Relaxed structures: Pm-3m KMgF3(110) on P41212 SiO2(100)

3 cells of KMgF3(110) on 2 of SiO2(100), with [1-11] along [001]; the film is strained by +2.4% and +0.2% in the plane and −0.7% along its normal. The learned potential PET-MAD placed the film on the substrate, for up to three pairs of terminations. DFT then relaxed up to 6 Å on each side of the interface, with the rest of the substrate held and the rest of the film rigid, and the same atoms of each slab alone.

The strained slab of Pm-3m KMgF3(110) alone (63 F, 21 K and 21 Mg atoms), relaxed in r2SCAN+rVV10:
105
Lattice="0 6.8552 0 -9.9073 0 0 0 0 33.6" pbc="T T F"
F -0.974 1.369 7.283
F -4.278 3.65 7.28
F -7.583 5.934 7.279
K -8.512 1.238 8.244
K -5.21 5.809 8.24
K -1.909 3.522 8.258
Mg -1.77 0.246 8.537
F -3.569 1.178 8.453
Mg -5.073 2.53 8.538
F -6.872 3.463 8.453
Mg -8.376 4.815 8.538
F -0.267 5.75 8.455
F -6.015 1.219 9.663
F -9.318 3.504 9.662
F -2.713 5.79 9.663
F -1.052 1.238 10.009
F -4.352 3.522 10.008
F -7.655 5.807 10.008
Mg -6.754 0.198 11.218
F -8.395 1.355 11.226
Mg -0.148 2.483 11.219
F -1.79 3.641 11.226
Mg -3.451 4.769 11.219
F -5.093 5.925 11.227
K -3.461 1.324 11.265
K -6.76 3.611 11.266
K -0.156 5.895 11.264
F -5.897 1.379 12.575
F -9.198 3.664 12.575
F -2.594 5.949 12.575
F -0.94 1.384 12.679
F -4.243 3.669 12.679
F -7.545 5.954 12.679
Mg -1.79 0.208 14.021
K -8.395 1.351 14.021
F -3.442 1.351 14.021
Mg -5.093 2.493 14.021
F -6.744 3.636 14.021
K -1.79 3.636 14.021
Mg -8.395 4.778 14.021
K -5.093 5.921 14.021
F -0.139 5.921 14.021
F -5.918 1.351 15.409
F -0.965 1.351 15.409
F -9.221 3.636 15.409
F -4.267 3.636 15.409
F -7.57 5.921 15.409
F -2.616 5.921 15.409
Mg -6.744 0.208 16.796
F -8.395 1.351 16.796
K -3.442 1.351 16.796
Mg -0.139 2.493 16.796
K -6.744 3.636 16.796
F -1.79 3.636 16.796
Mg -3.442 4.778 16.796
F -5.093 5.921 16.796
K -0.139 5.921 16.796
F -5.918 1.351 18.183
F -0.965 1.351 18.183
F -9.221 3.636 18.183
F -4.267 3.636 18.183
F -7.57 5.921 18.183
F -2.616 5.921 18.183
Mg -1.79 0.208 19.57
K -8.395 1.351 19.57
F -3.442 1.351 19.57
Mg -5.093 2.493 19.57
F -6.744 3.636 19.57
K -1.79 3.636 19.57
Mg -8.395 4.778 19.57
K -5.093 5.921 19.57
F -0.139 5.921 19.57
F -5.918 1.351 20.957
F -0.965 1.351 20.957
F -9.221 3.636 20.957
F -4.267 3.636 20.957
F -7.57 5.921 20.957
F -2.616 5.921 20.957
K -3.46 1.319 22.326
K -6.763 3.604 22.326
K -0.158 5.889 22.326
Mg -6.751 0.2 22.365
F -8.39 1.361 22.355
Mg -0.147 2.485 22.365
F -1.786 3.646 22.355
Mg -3.449 4.77 22.365
F -5.088 5.931 22.355
F -1.031 1.262 23.61
F -4.334 3.547 23.61
F -7.636 5.832 23.61
F -6.003 1.234 23.902
F -9.305 3.519 23.902
F -2.7 5.804 23.902
Mg -1.77 0.244 25.052
F -3.572 1.171 25.14
Mg -5.072 2.53 25.052
F -6.874 3.457 25.14
Mg -8.374 4.815 25.052
F -0.269 5.742 25.14
K -8.52 1.238 25.335
K -1.915 3.523 25.335
K -5.218 5.808 25.335
F -0.991 1.349 26.338
F -4.293 3.634 26.338
F -7.596 5.919 26.338

The interface (63 F, 21 K, 21 Mg, 64 O and 32 Si atoms), relaxed in r2SCAN+rVV10:
201
Lattice="0 6.8552 0 -9.9073 0 0 0 0 53.76" pbc="T T F"
O -6.232 0.324 6.899
O -1.278 0.324 6.899
Si -5.951 0.175 8.376
Si -0.997 0.175 8.376
O -9.335 6.581 8.845
O -4.381 6.581 8.845
O -6.78 5.717 9.158
O -1.826 5.717 9.158
O -6.258 1.395 9.445
O -1.304 1.395 9.445
Si -8.303 5.606 9.45
Si -3.35 5.606 9.45
O -8.747 4.533 10.498
O -3.793 4.533 10.498
Si -6.527 1.703 10.984
Si -1.573 1.703 10.984
O -8.092 2.079 11.218
O -3.138 2.079 11.218
O -5.633 2.967 11.464
O -0.68 2.967 11.464
Si -9.031 3.332 11.575
Si -4.078 3.332 11.575
O -6.164 0.414 11.897
O -1.21 0.414 11.897
O -8.733 3.877 13.048
O -3.779 3.877 13.048
Si -5.918 0 13.444
Si -0.964 0 13.444
O -9.338 6.405 13.654
O -4.385 6.405 13.654
O -6.862 5.591 13.782
O -1.908 5.591 13.782
Si -8.395 5.141 13.992
Si -3.441 5.141 13.992
O -6.256 1.264 14.387
O -1.303 1.264 14.387
O -8.605 4.691 15.525
O -3.651 4.691 15.525
Si -6.466 1.714 15.921
Si -1.513 1.714 15.921
O -7.999 2.164 16.131
O -3.046 2.164 16.131
O -5.523 2.978 16.259
O -0.569 2.978 16.259
Si -8.943 3.428 16.469
Si -3.989 3.428 16.469
O -6.128 0.45 16.864
O -1.174 0.45 16.864
O -8.733 3.877 18.002
O -3.779 3.877 18.002
Si -5.918 0 18.398
Si -0.964 0 18.398
O -9.338 6.405 18.608
O -4.385 6.405 18.608
O -6.862 5.591 18.736
O -1.908 5.591 18.736
Si -8.395 5.141 18.946
Si -3.441 5.141 18.946
O -6.256 1.264 19.341
O -1.303 1.264 19.341
O -8.605 4.691 20.479
O -3.651 4.691 20.479
Si -6.466 1.714 20.874
Si -1.513 1.714 20.874
O -7.999 2.164 21.084
O -3.046 2.164 21.084
O -5.523 2.978 21.212
O -0.569 2.978 21.212
Si -8.943 3.428 21.423
Si -3.989 3.428 21.423
O -6.116 0.452 21.802
O -1.233 0.568 21.978
O -3.644 3.947 22.913
O -8.765 3.722 22.99
O -9.229 6.28 23.212
Si -5.932 6.692 23.27
Si -0.801 0.021 23.431
O -6.761 5.311 23.375
O -4.37 6.425 23.528
Si -8.316 5.07 23.735
Si -3.403 5.188 23.927
O -1.874 5.754 23.893
O -6.574 0.827 24.387
O -0.601 1.15 24.599
O -4.488 2.116 25.206
O -8.559 4.891 25.306
O -3.811 4.665 25.395
Si -5.972 1.679 25.607
O -2.059 2.847 25.901
Si -0.767 1.951 25.976
O -6.92 2.909 25.982
Si -3.636 3.211 26.113
Si -8.158 3.848 26.469
O -9.423 2.768 26.61
F -5.977 0.71 26.909
F -0.93 0.858 27.186
O -4.166 2.987 27.576
O -7.847 4.616 27.803
F -2.483 5.298 27.887
F -8.416 0.518 28.8
K -3.518 0.562 28.783
Mg -6.919 6.019 28.935
K -6.487 2.755 29.025
F -1.651 2.771 29.036
Mg -3.413 4.063 28.999
K -0.27 5.059 28.986
Mg -0.111 1.615 29.052
F -5.162 5.174 29.051
F -5.984 0.531 30.23
F -0.948 0.423 30.309
F -9.111 2.767 30.293
F -4.242 2.796 30.386
F -2.653 5.005 30.531
F -7.613 5.14 30.498
F -3.449 0.493 31.744
Mg -5.094 1.619 31.728
K -8.374 0.481 31.791
F -6.738 2.774 31.771
K -1.835 2.775 31.777
Mg -8.401 3.908 31.779
F -0.159 5.031 31.788
K -5.1 5.069 31.762
Mg -1.805 6.196 31.786
F -5.939 0.465 33.12
F -0.961 0.499 33.139
F -9.233 2.743 33.138
F -4.276 2.756 33.164
F -7.596 5.03 33.203
F -2.613 5.086 33.218
F -8.404 0.482 34.557
K -3.45 0.482 34.557
Mg -0.147 1.624 34.557
K -6.752 2.767 34.557
F -1.799 2.767 34.557
Mg -3.45 3.909 34.557
F -5.101 5.052 34.557
K -0.147 5.052 34.557
Mg -6.752 6.194 34.557
F -5.927 0.482 35.944
F -0.973 0.482 35.944
F -9.229 2.767 35.944
F -4.276 2.767 35.944
F -7.578 5.052 35.944
F -2.624 5.052 35.944
K -8.404 0.482 37.331
F -3.45 0.482 37.331
Mg -5.101 1.624 37.331
F -6.752 2.767 37.331
K -1.799 2.767 37.331
Mg -8.404 3.909 37.331
K -5.101 5.052 37.331
F -0.147 5.052 37.331
Mg -1.799 6.194 37.331
F -5.927 0.482 38.718
F -0.973 0.482 38.718
F -9.229 2.767 38.718
F -4.276 2.767 38.718
F -7.578 5.052 38.718
F -2.624 5.052 38.718
F -8.404 0.482 40.105
K -3.45 0.482 40.105
Mg -0.147 1.624 40.105
K -6.752 2.767 40.105
F -1.799 2.767 40.105
Mg -3.45 3.909 40.105
F -5.101 5.052 40.105
K -0.147 5.052 40.105
Mg -6.752 6.194 40.105
F -5.927 0.482 41.492
F -0.973 0.482 41.492
F -9.229 2.767 41.492
F -4.276 2.767 41.492
F -7.578 5.052 41.492
F -2.624 5.052 41.492
K -8.422 0.45 42.861
F -3.445 0.492 42.891
Mg -5.109 1.616 42.9
K -1.817 2.735 42.861
F -6.748 2.777 42.891
Mg -8.411 3.901 42.9
K -5.12 5.02 42.861
F -0.143 5.062 42.891
Mg -1.806 6.187 42.9
F -5.993 0.393 44.146
F -9.296 2.678 44.146
F -2.691 4.963 44.146
F -1.057 0.365 44.438
F -4.36 2.65 44.438
F -7.662 4.935 44.438
Mg -0.127 1.661 45.587
Mg -3.429 3.946 45.587
Mg -6.732 6.231 45.587
F -8.534 0.303 45.675
F -1.929 2.588 45.675
F -5.231 4.873 45.675
K -3.575 0.369 45.87
K -6.877 2.654 45.87
K -0.273 4.939 45.87
F -5.953 0.48 46.874
F -9.256 2.765 46.874
F -2.651 5.05 46.874
